Relaxed structures from a DFT study of gaseous TiBr; name: titanium monobromide

They can include metastable forms and fragments. An ion may have rearranged or come apart. Learned potentials proposed many of the starting structures.

The neutral form of TiBr (1 Br and 1 Ti atoms, quartet), relaxed in ωB97X-D3(BJ):
2
pbc="F F F"
Ti 0.575 1.028 0.259
Br -0.575 -1.028 -0.259

The cation of TiBr (1 Br and 1 Ti atoms, charge +1, triplet), relaxed in ωB97X-D3(BJ):
2
pbc="F F F"
Ti 0.558 0.99 0.231
Br -0.558 -0.99 -0.231

The anion of TiBr (1 Br and 1 Ti atoms, charge -1, triplet), relaxed in ωB97X-D3(BJ):
2
pbc="F F F"
Ti 0.61 1.082 0.252
Br -0.61 -1.082 -0.252
